Relaxed crystal structures

NaLaTiO4 (P4/nmm), no spin, relaxed in r2SCAN:
{"group": "P4/nmm", "origin": 2, "cell": {"a": 3.756, "c": 13.123}, "sites": [["Na", "2c", 0.25, 0.25, 0.0832], ["La", "2c", 0.25, 0.25, 0.3899], ["Ti", "2c", 0.25, 0.25, 0.7769], ["O", "2c", 0.25, 0.25, 0.5709], ["O", "2c", 0.25, 0.25, 0.9094], ["O", "4f", 0.75, 0.25, 0.2593]]}

CaAgAsO4 (Cmcm), relaxed in r2SCANh:
{"group": "Cmcm", "cell": {"a": 5.826, "b": 9.394, "c": 7.058}, "sites": [["Ag", "4c", 0, 0.3142, 0.25], ["Ca", "4a", 0, 0, 0], ["As", "4c", 0, 0.6533, 0.25], ["O", "8f", 0, 0.2416, 0.5587], ["O", "8g", 0.2332, 0.5443, 0.25]]}
